Relaxed surfaces of Ag3Zn4F12 (Im-3)

Miller indices refer to the conventional cell with roughly a = 8.0 Å. A slab's termination, or an adsorbate's site, needn't be the most stable one. Unless it was free, the lattice is the bulk crystal's, which may come from another functional.

A (110) slab with O added as an adsorbate (6 Ag, 24 F, 1 O and 8 Zn atoms, net moment 2 μB), relaxed in RPBE with the first 27 atoms held:
39
Lattice="7.0751 0 0 -2.3584 6.6704 0 0 0 25.4331" pbc="T T F"
F -0.104 2.731 6.161
F 2.107 5.858 6.161
Ag 4.847 1.575 6.809
F -2.29 6.622 6.769
F 2.776 3.04 6.942
Ag 0.054 4.964 6.876
Zn 1.151 1.658 7.266
Zn 3.537 5.033 7.266
F 2.466 0.406 8.169
F 5.156 4.21 8.169
F 0.447 2.596 8.945
F 2.418 5.384 8.945
F 4.696 1.682 9.489
Zn 3.538 0 10.01
Zn -1.179 3.335 10.01
Ag 2.358 3.335 10.01
F 0.021 4.988 10.53
F 2.379 1.292 11.206
F 4.292 3.997 11.206
F -0.425 2.373 11.727
F 2.338 6.28 11.727
Zn 1.179 1.668 12.898
Ag 4.717 1.668 12.898
F 1.933 3.636 12.873
Ag 0 5.003 12.898
Zn 3.538 5.003 12.898
F -1.933 6.37 12.923
F 4.701 3.679 14.046
F 2.819 1.049 14.128
F 0.104 2.149 14.61
F 2.739 5.855 14.636
F 0.03 5.034 15.19
Zn 3.572 0.008 15.67
Zn 5.926 3.236 15.671
F 5.178 1.351 16.338
Ag 4.271 6.265 16.584
F 5.11 4.29 17.049
F 1.68 0.797 17.542
O 2.926 0.081 17.569

A (110) slab (6 Ag, 24 F and 8 Zn atoms, net moment 2 μB), relaxed in RPBE with the first 27 atoms held:
38
Lattice="7.0751 0 0 -2.3584 6.6704 0 0 0 25.4331" pbc="T T F"
F -0.104 2.731 6.161
F 2.107 5.858 6.161
Ag 4.847 1.575 6.809
F -2.29 6.622 6.769
F 2.776 3.04 6.942
Ag 0.054 4.964 6.876
Zn 1.151 1.658 7.266
Zn 3.537 5.033 7.266
F 2.466 0.406 8.169
F 5.156 4.21 8.169
F 0.447 2.596 8.945
F 2.418 5.384 8.945
F 4.696 1.682 9.489
Zn 3.538 0 10.01
Zn -1.179 3.335 10.01
Ag 2.358 3.335 10.01
F 0.021 4.988 10.53
F 2.379 1.292 11.206
F 4.292 3.997 11.206
F -0.425 2.373 11.727
F 2.338 6.28 11.727
Zn 1.179 1.668 12.898
Ag 4.717 1.668 12.898
F 1.933 3.636 12.873
Ag 0 5.003 12.898
Zn 3.538 5.003 12.898
F -1.933 6.37 12.923
F 2.785 0.969 13.994
F 4.738 3.715 14
F 2.872 5.958 14.738
F 0.02 1.997 14.753
F 0.176 4.924 15.194
Zn 3.522 0.071 15.707
Zn 5.786 3.242 15.712
Ag -2.289 6.573 15.973
F 4.862 1.494 16.316
F 1.99 0.488 16.845
F 4.959 4.546 16.858

A (110) slab with CO added as an adsorbate (6 Ag, 1 C, 24 F, 1 O and 8 Zn atoms, net moment 2 μB), relaxed in RPBE with the first 27 atoms held:
40
Lattice="7.0751 0 0 -2.3584 6.6704 0 0 0 25.4331" pbc="T T F"
F -0.104 2.731 6.161
F 2.107 5.858 6.161
Ag 4.847 1.575 6.809
F -2.29 6.622 6.769
F 2.776 3.04 6.942
Ag 0.054 4.964 6.876
Zn 1.151 1.658 7.266
Zn 3.537 5.033 7.266
F 2.466 0.406 8.169
F 5.156 4.21 8.169
F 0.447 2.596 8.945
F 2.418 5.384 8.945
F 4.696 1.682 9.489
Zn 3.538 0 10.01
Zn -1.179 3.335 10.01
Ag 2.358 3.335 10.01
F 0.021 4.988 10.53
F 2.379 1.292 11.206
F 4.292 3.997 11.206
F -0.425 2.373 11.727
F 2.338 6.28 11.727
Zn 1.179 1.668 12.898
Ag 4.717 1.668 12.898
F 1.933 3.636 12.873
Ag 0 5.003 12.898
Zn 3.538 5.003 12.898
F -1.933 6.37 12.923
F 4.678 3.73 14.018
F 2.797 0.931 14.061
F 0.012 1.981 14.686
F 2.86 6.067 14.726
F 0.071 4.826 15.284
Zn 5.74 3.41 15.727
Zn 3.562 0.17 15.825
Ag 0.056 0.035 15.854
F 4.882 1.715 16.367
F 1.906 0.647 16.814
F 4.804 4.766 16.85
C 1.74 5.552 17.631
O 1.777 4.895 18.554

A (110) slab with CO added as an adsorbate (6 Ag, 1 C, 24 F, 1 O and 8 Zn atoms, net moment 2 μB), relaxed in RPBE with the first 26 atoms held:
40
Lattice="7.0751 0 0 -2.3584 6.6704 0 0 0 25.4331" pbc="T T F"
F 2.009 0.49 6.091
F 4.925 4.614 6.091
F 4.873 1.557 6.624
Ag -2.281 6.616 6.973
Zn 3.541 0.101 7.222
Zn 5.802 3.298 7.222
F 0.16 4.89 7.718
F 0.036 1.98 8.173
F 2.862 5.977 8.173
F 2.784 0.962 8.934
F 4.738 3.725 8.934
Zn 1.179 1.668 10.035
Ag 4.717 1.668 10.035
Ag 0 5.003 10.035
Zn 3.538 5.003 10.035
F -1.933 6.37 10.01
F 1.933 3.636 10.06
F -0.425 2.373 11.206
F 2.338 6.28 11.206
F 2.379 1.292 11.727
F 4.292 3.997 11.727
F 0.021 4.988 12.403
Zn 3.538 0 12.923
Zn -1.179 3.335 12.923
Ag 2.358 3.335 12.923
F 4.696 1.682 13.444
F 0.399 2.514 13.959
F 2.48 5.456 13.96
F 2.523 0.33 14.812
F 5.244 4.18 14.813
Zn 1.13 1.593 15.597
F 2.756 3.052 15.569
Zn 3.588 5.072 15.599
Ag 4.596 1.762 16.106
Ag 0.16 4.888 16.059
F -2.25 6.591 16.16
F 0.228 2.758 16.884
F 2.189 5.528 16.889
C 5.187 1.329 18.052
O 5.488 1.112 19.128

A (110) slab with H added as an adsorbate (6 Ag, 24 F, 1 H and 8 Zn atoms, net moment 0.9 μB), relaxed in RPBE with the first 27 atoms held:
39
Lattice="7.0751 0 0 -2.3584 6.6704 0 0 0 25.4331" pbc="T T F"
F -0.104 2.731 6.161
F 2.107 5.858 6.161
Ag 4.847 1.575 6.809
F -2.29 6.622 6.769
F 2.776 3.04 6.942
Ag 0.054 4.964 6.876
Zn 1.151 1.658 7.266
Zn 3.537 5.033 7.266
F 2.466 0.406 8.169
F 5.156 4.21 8.169
F 0.447 2.596 8.945
F 2.418 5.384 8.945
F 4.696 1.682 9.489
Zn 3.538 0 10.01
Zn -1.179 3.335 10.01
Ag 2.358 3.335 10.01
F 0.021 4.988 10.53
F 2.379 1.292 11.206
F 4.292 3.997 11.206
F -0.425 2.373 11.727
F 2.338 6.28 11.727
Zn 1.179 1.668 12.898
Ag 4.717 1.668 12.898
F 1.933 3.636 12.873
Ag 0 5.003 12.898
Zn 3.538 5.003 12.898
F -1.933 6.37 12.923
F 2.766 1.05 14.234
F 4.648 3.713 14.234
F 0.144 2.149 14.677
F 2.739 5.818 14.677
F -0.366 5.262 15.222
Zn 3.626 0.016 15.732
Zn 5.91 3.247 15.732
Ag -2.293 6.624 15.75
F 4.942 1.508 16.303
F -0.462 3.901 17.485
H 0.217 4.849 17.469
F 0.885 5.805 17.485

A (110) slab with H added as an adsorbate (6 Ag, 24 F, 1 H and 8 Zn atoms, net moment 0.9 μB), relaxed in RPBE with the first 27 atoms held:
39
Lattice="7.0751 0 0 -2.3584 6.6704 0 0 0 25.4331" pbc="T T F"
F -0.104 2.731 6.161
F 2.107 5.858 6.161
Ag 4.847 1.575 6.809
F -2.29 6.622 6.769
F 2.776 3.04 6.942
Ag 0.054 4.964 6.876
Zn 1.151 1.658 7.266
Zn 3.537 5.033 7.266
F 2.466 0.406 8.169
F 5.156 4.21 8.169
F 0.447 2.596 8.945
F 2.418 5.384 8.945
F 4.696 1.682 9.489
Zn 3.538 0 10.01
Zn -1.179 3.335 10.01
Ag 2.358 3.335 10.01
F 0.021 4.988 10.53
F 2.379 1.292 11.206
F 4.292 3.997 11.206
F -0.425 2.373 11.727
F 2.338 6.28 11.727
Zn 1.179 1.668 12.898
Ag 4.717 1.668 12.898
F 1.933 3.636 12.873
Ag 0 5.003 12.898
Zn 3.538 5.003 12.898
F -1.933 6.37 12.923
F 2.782 1.002 14.152
F 4.582 3.741 14.197
F -0.061 2.121 14.526
F 2.818 6.007 14.923
F 0.139 4.904 15.419
Zn -1.155 3.428 15.634
Zn 1.109 6.593 15.687
H 3.844 5.534 15.946
F 4.475 5.241 16.632
F 2.925 0.696 17.317
F 5.999 2.487 17.287
Ag 0.854 1.446 17.442

A (110) slab with H added as an adsorbate (6 Ag, 24 F, 1 H and 8 Zn atoms, net moment 0.1 μB), relaxed in RPBE with the first 27 atoms held:
39
Lattice="7.0751 0 0 -2.3584 6.6704 0 0 0 25.4331" pbc="T T F"
F -0.104 2.731 6.161
F 2.107 5.858 6.161
Ag 4.847 1.575 6.809
F -2.29 6.622 6.769
F 2.776 3.04 6.942
Ag 0.054 4.964 6.876
Zn 1.151 1.658 7.266
Zn 3.537 5.033 7.266
F 2.466 0.406 8.169
F 5.156 4.21 8.169
F 0.447 2.596 8.945
F 2.418 5.384 8.945
F 4.696 1.682 9.489
Zn 3.538 0 10.01
Zn -1.179 3.335 10.01
Ag 2.358 3.335 10.01
F 0.021 4.988 10.53
F 2.379 1.292 11.206
F 4.292 3.997 11.206
F -0.425 2.373 11.727
F 2.338 6.28 11.727
Zn 1.179 1.668 12.898
Ag 4.717 1.668 12.898
F 1.933 3.636 12.873
Ag 0 5.003 12.898
Zn 3.538 5.003 12.898
F -1.933 6.37 12.923
F 2.785 0.986 14.112
F 4.716 3.716 14.112
F 0.144 2.305 14.667
F 2.592 5.767 14.667
Zn 3.727 0.142 15.743
Zn 5.825 3.109 15.743
H 1.935 3.634 16.194
F 5.221 1.311 16.481
F 1.335 4.059 16.773
Ag -2.271 6.609 16.877
F 2.374 0.289 17.007
F 5.236 4.336 17.007

A (110) slab with C added as an adsorbate (6 Ag, 1 C, 24 F and 8 Zn atoms, net moment 2 μB), relaxed in RPBE with the first 26 atoms held:
39
Lattice="7.0751 0 0 -2.3584 6.6704 0 0 0 25.4331" pbc="T T F"
F 2.009 0.49 6.091
F 4.925 4.614 6.091
F 4.873 1.557 6.624
Ag -2.281 6.616 6.973
Zn 3.541 0.101 7.222
Zn 5.802 3.298 7.222
F 0.16 4.89 7.718
F 0.036 1.98 8.173
F 2.862 5.977 8.173
F 2.784 0.962 8.934
F 4.738 3.725 8.934
Zn 1.179 1.668 10.035
Ag 4.717 1.668 10.035
Ag 0 5.003 10.035
Zn 3.538 5.003 10.035
F -1.933 6.37 10.01
F 1.933 3.636 10.06
F -0.425 2.373 11.206
F 2.338 6.28 11.206
F 2.379 1.292 11.727
F 4.292 3.997 11.727
F 0.021 4.988 12.403
Zn 3.538 0 12.923
Zn -1.179 3.335 12.923
Ag 2.358 3.335 12.923
F 4.696 1.682 13.444
F 0.304 2.673 14.223
F 2.5 0.183 14.628
Zn 0.78 0.973 15.18
F 4.175 6.233 15.236
Ag 2.658 5.535 16.601
F 1.16 1.662 16.975
F 1.241 4.658 17.945
Zn 0.755 2.848 18.511
F 5.888 2.709 18.694
Ag 3.866 2.489 19.416
C 1.894 2.262 20.195
F 1.635 0.982 20.591
F 1.675 3.061 21.281

A (110) slab with C added as an adsorbate (6 Ag, 1 C, 24 F and 8 Zn atoms, net moment 0.8 μB), relaxed in RPBE with the first 27 atoms held:
39
Lattice="7.0751 0 0 -2.3584 6.6704 0 0 0 25.4331" pbc="T T F"
F -0.104 2.731 6.161
F 2.107 5.858 6.161
Ag 4.847 1.575 6.809
F -2.29 6.622 6.769
F 2.776 3.04 6.942
Ag 0.054 4.964 6.876
Zn 1.151 1.658 7.266
Zn 3.537 5.033 7.266
F 2.466 0.406 8.169
F 5.156 4.21 8.169
F 0.447 2.596 8.945
F 2.418 5.384 8.945
F 4.696 1.682 9.489
Zn 3.538 0 10.01
Zn -1.179 3.335 10.01
Ag 2.358 3.335 10.01
F 0.021 4.988 10.53
F 2.379 1.292 11.206
F 4.292 3.997 11.206
F -0.425 2.373 11.727
F 2.338 6.28 11.727
Zn 1.179 1.668 12.898
Ag 4.717 1.668 12.898
F 1.933 3.636 12.873
Ag 0 5.003 12.898
Zn 3.538 5.003 12.898
F -1.933 6.37 12.923
F 2.689 0.994 14.273
F 4.676 3.804 14.273
F 0.258 2.106 14.829
F 2.817 5.725 14.829
Zn -0.97 3.389 15.441
Zn 1.199 6.456 15.441
F -0.033 5.026 16.176
F 4.86 1.566 16.404
Ag 6.349 0.513 17.506
C -1.78 6.262 18.762
F 1.72 0.102 19.228
F 5.194 5.015 19.228

A (110) slab with C added as an adsorbate (6 Ag, 1 C, 24 F and 8 Zn atoms, net moment 2.4 μB), relaxed in RPBE with the first 26 atoms held:
39
Lattice="7.0751 0 0 -2.3584 6.6704 0 0 0 25.4331" pbc="T T F"
F 2.009 0.49 6.091
F 4.925 4.614 6.091
F 4.873 1.557 6.624
Ag -2.281 6.616 6.973
Zn 3.541 0.101 7.222
Zn 5.802 3.298 7.222
F 0.16 4.89 7.718
F 0.036 1.98 8.173
F 2.862 5.977 8.173
F 2.784 0.962 8.934
F 4.738 3.725 8.934
Zn 1.179 1.668 10.035
Ag 4.717 1.668 10.035
Ag 0 5.003 10.035
Zn 3.538 5.003 10.035
F -1.933 6.37 10.01
F 1.933 3.636 10.06
F -0.425 2.373 11.206
F 2.338 6.28 11.206
F 2.379 1.292 11.727
F 4.292 3.997 11.727
F 0.021 4.988 12.403
Zn 3.538 0 12.923
Zn -1.179 3.335 12.923
Ag 2.358 3.335 12.923
F 4.696 1.682 13.444
F 0.342 2.548 14.123
F 2.429 5.498 14.123
F 2.55 0.413 14.859
F 5.178 4.129 14.859
Zn 1.365 1.7 15.559
Zn 3.569 4.817 15.559
Ag 5.141 1.368 15.778
F 2.601 3.163 16.391
F 0.164 1.852 17.032
F 3.025 5.899 17.032
Ag 1.168 4.177 17.91
F -1.003 5.712 19.237
C 0.045 4.971 19.408

A (110) slab with C added as an adsorbate (6 Ag, 1 C, 24 F and 8 Zn atoms), relaxed in RPBE with the first 27 atoms held:
39
Lattice="7.0751 0 0 -2.3584 6.6704 0 0 0 25.4331" pbc="T T F"
F -0.104 2.731 6.161
F 2.107 5.858 6.161
Ag 4.847 1.575 6.809
F -2.29 6.622 6.769
F 2.776 3.04 6.942
Ag 0.054 4.964 6.876
Zn 1.151 1.658 7.266
Zn 3.537 5.033 7.266
F 2.466 0.406 8.169
F 5.156 4.21 8.169
F 0.447 2.596 8.945
F 2.418 5.384 8.945
F 4.696 1.682 9.489
Zn 3.538 0 10.01
Zn -1.179 3.335 10.01
Ag 2.358 3.335 10.01
F 0.021 4.988 10.53
F 2.379 1.292 11.206
F 4.292 3.997 11.206
F -0.425 2.373 11.727
F 2.338 6.28 11.727
Zn 1.179 1.668 12.898
Ag 4.717 1.668 12.898
F 1.933 3.636 12.873
Ag 0 5.003 12.898
Zn 3.538 5.003 12.898
F -1.933 6.37 12.923
F 4.525 3.784 14.258
F 2.307 1.237 14.515
F 2.616 6.161 14.539
Zn 0.996 6.563 15.534
F -0.191 5.005 15.597
Zn 5.208 4.061 16.085
F 5.905 2.347 16.621
F 3.799 0.263 17.374
F 4.208 5.028 17.396
Ag 5.939 0.485 17.868
F 1.315 1.826 18.577
C 0.43 1.003 18.974

A (110) slab with N added as an adsorbate (6 Ag, 24 F, 1 N and 8 Zn atoms, net moment 2.6 μB), relaxed in RPBE with the first 27 atoms held:
39
Lattice="7.0751 0 0 -2.3584 6.6704 0 0 0 25.4331" pbc="T T F"
F -0.104 2.731 6.161
F 2.107 5.858 6.161
Ag 4.847 1.575 6.809
F -2.29 6.622 6.769
F 2.776 3.04 6.942
Ag 0.054 4.964 6.876
Zn 1.151 1.658 7.266
Zn 3.537 5.033 7.266
F 2.466 0.406 8.169
F 5.156 4.21 8.169
F 0.447 2.596 8.945
F 2.418 5.384 8.945
F 4.696 1.682 9.489
Zn 3.538 0 10.01
Zn -1.179 3.335 10.01
Ag 2.358 3.335 10.01
F 0.021 4.988 10.53
F 2.379 1.292 11.206
F 4.292 3.997 11.206
F -0.425 2.373 11.727
F 2.338 6.28 11.727
Zn 1.179 1.668 12.898
Ag 4.717 1.668 12.898
F 1.933 3.636 12.873
Ag 0 5.003 12.898
Zn 3.538 5.003 12.898
F -1.933 6.37 12.923
F 4.574 3.807 14.219
F 2.371 1.176 14.395
F 2.581 6.227 14.533
F 0.081 4.794 15.349
Zn 1.055 6.556 15.638
Zn 5.403 4.066 16.045
F 5.812 2.285 16.619
F 4.641 5.51 17.022
F 2.767 0.428 17.311
Ag 0.481 0.994 17.487
N 1.144 2.577 18.74
F 0.158 3.348 19.231

A (110) slab with N added as an adsorbate (6 Ag, 24 F, 1 N and 8 Zn atoms, net moment 2.9 μB), relaxed in RPBE with the first 27 atoms held:
39
Lattice="7.0751 0 0 -2.3584 6.6704 0 0 0 25.4331" pbc="T T F"
F -0.104 2.731 6.161
F 2.107 5.858 6.161
Ag 4.847 1.575 6.809
F -2.29 6.622 6.769
F 2.776 3.04 6.942
Ag 0.054 4.964 6.876
Zn 1.151 1.658 7.266
Zn 3.537 5.033 7.266
F 2.466 0.406 8.169
F 5.156 4.21 8.169
F 0.447 2.596 8.945
F 2.418 5.384 8.945
F 4.696 1.682 9.489
Zn 3.538 0 10.01
Zn -1.179 3.335 10.01
Ag 2.358 3.335 10.01
F 0.021 4.988 10.53
F 2.379 1.292 11.206
F 4.292 3.997 11.206
F -0.425 2.373 11.727
F 2.338 6.28 11.727
Zn 1.179 1.668 12.898
Ag 4.717 1.668 12.898
F 1.933 3.636 12.873
Ag 0 5.003 12.898
Zn 3.538 5.003 12.898
F -1.933 6.37 12.923
F 4.48 3.717 14.128
F 2.415 1.156 14.39
F 2.624 6.15 14.513
F -0.018 4.376 15.164
Zn 3.8 0.403 15.725
Zn 5.397 3.772 15.919
F 5.133 1.856 16.284
F 2.842 0.083 17.315
F 4.693 4.95 17.262
Ag 0.594 0.312 17.786
N 0.557 2.215 18.624
F 1.72 2.878 18.706

A (110) slab with N added as an adsorbate (6 Ag, 24 F, 1 N and 8 Zn atoms, net moment 2.9 μB), relaxed in RPBE with the first 27 atoms held:
39
Lattice="7.0751 0 0 -2.3584 6.6704 0 0 0 25.4331" pbc="T T F"
F -0.104 2.731 6.161
F 2.107 5.858 6.161
Ag 4.847 1.575 6.809
F -2.29 6.622 6.769
F 2.776 3.04 6.942
Ag 0.054 4.964 6.876
Zn 1.151 1.658 7.266
Zn 3.537 5.033 7.266
F 2.466 0.406 8.169
F 5.156 4.21 8.169
F 0.447 2.596 8.945
F 2.418 5.384 8.945
F 4.696 1.682 9.489
Zn 3.538 0 10.01
Zn -1.179 3.335 10.01
Ag 2.358 3.335 10.01
F 0.021 4.988 10.53
F 2.379 1.292 11.206
F 4.292 3.997 11.206
F -0.425 2.373 11.727
F 2.338 6.28 11.727
Zn 1.179 1.668 12.898
Ag 4.717 1.668 12.898
F 1.933 3.636 12.873
Ag 0 5.003 12.898
Zn 3.538 5.003 12.898
F -1.933 6.37 12.923
F 4.711 3.706 14.117
F 2.638 1.159 14.164
F 2.787 5.996 14.566
F -0.193 2.035 15.318
Zn 3.585 0.028 15.58
F -0.041 5.311 15.627
Zn 5.41 3.13 15.965
Ag -2.308 6.555 16.221
F 4.392 1.421 16.611
F 4.753 4.461 17.122
F 1.512 3.16 18.546
N 1.618 4.386 19.066

A (110) slab with N added as an adsorbate (6 Ag, 24 F, 1 N and 8 Zn atoms, net moment 3 μB), relaxed in RPBE with the first 26 atoms held:
39
Lattice="7.0751 0 0 -2.3584 6.6704 0 0 0 25.4331" pbc="T T F"
F 2.009 0.49 6.091
F 4.925 4.614 6.091
F 4.873 1.557 6.624
Ag -2.281 6.616 6.973
Zn 3.541 0.101 7.222
Zn 5.802 3.298 7.222
F 0.16 4.89 7.718
F 0.036 1.98 8.173
F 2.862 5.977 8.173
F 2.784 0.962 8.934
F 4.738 3.725 8.934
Zn 1.179 1.668 10.035
Ag 4.717 1.668 10.035
Ag 0 5.003 10.035
Zn 3.538 5.003 10.035
F -1.933 6.37 10.01
F 1.933 3.636 10.06
F -0.425 2.373 11.206
F 2.338 6.28 11.206
F 2.379 1.292 11.727
F 4.292 3.997 11.727
F 0.021 4.988 12.403
Zn 3.538 0 12.923
Zn -1.179 3.335 12.923
Ag 2.358 3.335 12.923
F 4.696 1.682 13.444
F 0.378 2.58 14.04
F 2.394 5.289 14.224
F 2.458 0.333 14.707
F 5.193 4.358 14.688
Zn 1.011 1.384 15.475
Zn 3.605 5.071 15.818
Ag 0.14 4.705 15.988
F 6.905 0.106 16.319
F 1.354 2.765 16.743
Ag 4.374 1.413 16.972
F 2.052 5.909 16.957
N 4.102 3.483 17.134
F 4.013 3.869 18.457

A (110) slab with N added as an adsorbate (6 Ag, 24 F, 1 N and 8 Zn atoms, net moment 2.9 μB), relaxed in RPBE with the first 27 atoms held:
39
Lattice="7.0751 0 0 -2.3584 6.6704 0 0 0 25.4331" pbc="T T F"
F -0.104 2.731 6.161
F 2.107 5.858 6.161
Ag 4.847 1.575 6.809
F -2.29 6.622 6.769
F 2.776 3.04 6.942
Ag 0.054 4.964 6.876
Zn 1.151 1.658 7.266
Zn 3.537 5.033 7.266
F 2.466 0.406 8.169
F 5.156 4.21 8.169
F 0.447 2.596 8.945
F 2.418 5.384 8.945
F 4.696 1.682 9.489
Zn 3.538 0 10.01
Zn -1.179 3.335 10.01
Ag 2.358 3.335 10.01
F 0.021 4.988 10.53
F 2.379 1.292 11.206
F 4.292 3.997 11.206
F -0.425 2.373 11.727
F 2.338 6.28 11.727
Zn 1.179 1.668 12.898
Ag 4.717 1.668 12.898
F 1.933 3.636 12.873
Ag 0 5.003 12.898
Zn 3.538 5.003 12.898
F -1.933 6.37 12.923
F 2.792 0.957 14.102
F 4.745 3.719 14.102
F 0.157 2.262 14.673
F 2.637 5.768 14.673
Zn 3.758 0.164 15.712
Zn 5.815 3.072 15.712
F 5.245 1.294 16.491
Ag -2.216 6.57 16.773
F 2.459 0.072 17.028
F 5.469 4.328 17.028
F 2.034 3.565 17.857
N 2.279 3.391 19.161

A (100) slab (9 Ag, 36 F and 12 Zn atoms, net moment 2.7 μB), relaxed in r2SCAN with the first 19 atoms held:
57
Lattice="7.8771 0 0 0 7.8771 0 0 0 24.6159" pbc="T T F"
Ag 0 0 11.139
Ag 3.939 0 11.139
F 2.292 1.6 11.139
F 5.585 1.6 11.139
Ag 0 3.939 11.139
F 2.292 6.277 11.139
F 5.585 6.277 11.139
F 0 1.647 12.738
F 0 6.23 12.738
F 1.6 3.939 12.785
F 6.277 3.939 12.785
Zn 1.969 1.969 13.108
Zn 5.908 1.969 13.108
Zn 1.969 5.908 13.108
Zn 5.908 5.908 13.108
F 2.339 0 13.43
F 5.538 0 13.43
F 3.939 2.292 13.477
F 3.939 5.585 13.477
F 1.618 2.568 7.263
F 6.259 2.568 7.263
Ag 0 3.939 7.279
Ag 3.939 3.939 7.304
F 1.618 5.309 7.263
F 6.259 5.309 7.263
Ag 3.939 0 7.368
F 3.939 2.075 8.741
F 3.939 5.802 8.741
F 2.093 0 8.762
F 5.784 0 8.762
Zn 1.949 1.977 9.175
Zn 5.928 1.977 9.175
Zn 1.949 5.9 9.175
Zn 5.928 5.9 9.175
F 0 1.735 9.602
F 1.704 3.939 9.634
F 6.173 3.939 9.634
F 0 6.142 9.602
F 1.593 2.345 15.048
F 6.285 2.345 15.048
F 1.593 5.532 15.048
F 6.285 5.532 15.048
Ag 0 3.939 15.147
Ag 3.939 0 15.213
Ag 3.939 3.939 15.221
F 3.939 2.082 16.719
F 3.939 5.796 16.719
F 2.192 0 16.981
F 5.685 0 16.981
Zn 1.885 1.969 16.993
Zn 5.992 1.969 16.993
Zn 1.885 5.908 16.993
Zn 5.992 5.908 16.993
F 1.965 3.939 17.299
F 5.913 3.939 17.299
F 0 1.872 17.468
F 0 6.005 17.468

A (211) slab (12 Ag, 48 F and 16 Zn atoms, net moment 4 μB), relaxed in r2SCAN with the first 32 atoms held:
76
Lattice="6.8218 0 0 0 11.1399 0 0 0 28.287" pbc="T T F"
F 0.027 9.486 11.44
F 6.422 6.734 11.684
F 0.4 3.916 11.966
F 0.027 1.164 12.287
F 2.301 6.059 12.638
Ag 2.274 2.785 12.658
Zn 5.685 2.785 12.658
Ag 2.274 8.355 12.658
Zn 5.685 8.355 12.658
F 2.247 10.651 12.677
F 4.521 4.406 13.028
F 4.148 1.654 13.349
F 4.947 9.975 13.632
F 4.521 7.224 13.876
F 0.4 8.388 13.983
Ag 0 0 14.266
Zn 3.411 0 14.266
Zn 3.411 5.57 14.266
F 6.422 2.752 14.548
F 2.301 3.916 14.655
F 1.874 1.164 14.899
F 2.673 9.486 15.182
F 2.301 6.734 15.503
F 4.575 0.489 15.854
Zn 1.137 2.785 15.873
Ag 4.548 2.785 15.873
F 4.521 5.081 15.893
Zn 1.137 8.355 15.873
Ag 4.548 8.355 15.873
F 6.795 9.975 16.244
F 6.422 7.224 16.565
F 0.4 4.406 16.847
F 0.08 10.945 6.834
Ag 2.055 0.42 7.712
Zn 5.62 0.006 8.155
F 1.96 2.761 8.213
F 4.249 1.347 8.261
F 4.756 9.514 8.583
F 4.409 6.906 9.094
Ag 6.514 7.867 9.379
F 6.808 0.707 9.532
Zn 3.366 2.662 9.535
Ag 0.137 2.997 9.467
F 6.805 5.178 9.515
Zn 3.35 8.451 9.564
F 2.123 9.967 9.576
F 1.828 7.272 10.09
F 2.694 4.363 10.391
F 4.976 2.88 10.638
F 2.345 1.483 10.721
Ag 4.591 5.556 10.943
Zn 1.121 11.059 11.041
Zn 1.168 5.588 11.051
F 4.142 8.465 11.378
F 0.011 1.657 17.181
F 2.657 2.879 17.205
Ag 2.38 5.409 17.424
Zn 5.717 5.543 17.44
Zn 5.615 11.121 17.542
F 4.363 9.525 17.844
F 1.809 8.375 17.917
F 4.195 6.663 18.092
F 5.153 3.825 18.451
F 4.716 1.236 18.845
Zn 3.461 2.66 19.015
F 0.04 6.26 19.031
F 6.767 10.465 19.002
Ag 0.09 2.727 19.124
Zn 3.48 8.21 19.082
Ag 6.786 8.423 19.069
F 1.87 1.829 19.717
F 2.921 4.429 19.703
Zn 1.447 5.533 20.248
F 5.036 8.37 20.209
F 2.236 7.259 20.348
F 0.327 4.123 20.763

A (312) slab (15 Ag, 60 F and 20 Zn atoms, net moment 5 μB), relaxed in r2SCAN with the first 41 atoms held:
95
Lattice="6.8218 0 0 2.2739 17.0165 0 0 0 27.0766" pbc="T T F"
F 4.947 11.499 11.41
F 2.301 16.682 11.456
F 6.422 15.518 11.57
F 6.849 2.593 11.755
Ag 2.274 4.254 11.813
Zn 5.685 4.254 11.813
Zn 3.411 12.762 11.813
Ag 6.822 12.762 11.813
F 4.521 5.915 11.871
F 7.221 10.007 12.056
F 4.521 8.843 12.17
F 1.874 14.026 12.215
F 2.247 1.042 12.451
F 4.148 3.274 12.706
Zn 3.411 7.293 12.866
Ag 4.548 15.801 12.866
Zn 7.959 15.801 12.866
F 2.673 11.312 13.025
F 4.575 13.543 13.281
F 4.947 0.56 13.516
F 2.301 5.742 13.561
F 6.422 4.579 13.676
Zn 3.411 1.823 13.918
Ag 6.822 1.823 13.918
F 2.301 8.67 13.86
Ag 4.548 10.331 13.918
Zn 7.959 10.331 13.918
F 6.795 11.993 13.976
F 2.673 16.084 14.161
F 1.874 3.086 14.321
F 6.795 14.92 14.275
F 4.521 7.12 14.556
F 6.422 9.351 14.811
Zn 1.137 4.862 14.971
Ag 4.548 4.862 14.971
Zn 5.685 13.37 14.971
F 2.673 0.372 15.131
F 4.575 2.604 15.386
F 7.221 6.637 15.621
F 4.575 11.82 15.666
F 1.874 10.656 15.781
F 6.819 0.308 6.71
F 1.943 3.512 7.443
Ag 1.955 1.102 7.459
F 4.153 2.042 7.849
Zn 5.52 0.705 7.979
F 6.544 6.168 8.537
Ag 6.914 3.921 8.65
F 7.009 16.119 8.652
Zn 3.302 3.691 8.785
F 6.749 1.614 9.181
F 2.582 5.575 9.204
Ag 4.607 6.924 9.626
F 4.233 9.289 9.572
F 4.423 16.816 9.566
F 6.638 13.629 9.684
Ag 8.733 14.66 9.725
F 4.902 4.057 9.826
Zn 1.046 6.747 9.834
Zn 5.587 15.262 9.793
F 6.968 8.528 9.864
F 2.284 2.675 10.129
F 2.22 11.976 10.42
F 4.042 14.226 10.512
Ag 2.341 9.824 10.712
Zn 1.112 1.143 10.76
Zn 5.68 9.679 10.821
F 7.205 5.317 11.044
F 2.37 7.564 11.077
Ag 2.398 7.705 15.99
Zn 5.732 7.856 15.999
F 4.682 14.904 15.992
Zn 3.351 16.338 15.977
Ag 6.782 16.363 16.008
F 0.219 1.157 16.215
F 2.663 5.173 16.274
F 4.216 9.049 16.44
F 6.888 3.936 16.495
F 6.852 13.004 16.543
F 8.578 15.592 16.758
Zn 5.649 2.372 17.023
Ag 6.862 11.004 16.989
Zn 3.565 10.791 17.06
F 5.187 6.294 17.302
F 6.919 8.868 17.386
F 4.611 0.811 17.502
Zn 3.562 5.246 18.065
F 4.848 3.772 18.192
Ag 7.017 5.42 18.173
F 5.122 11.14 18.159
F 2.971 7.137 18.397
F 2.293 10.113 18.437
Zn 1.536 8.379 18.695
F 1.98 4.579 18.92
F 7.229 7.124 19.506
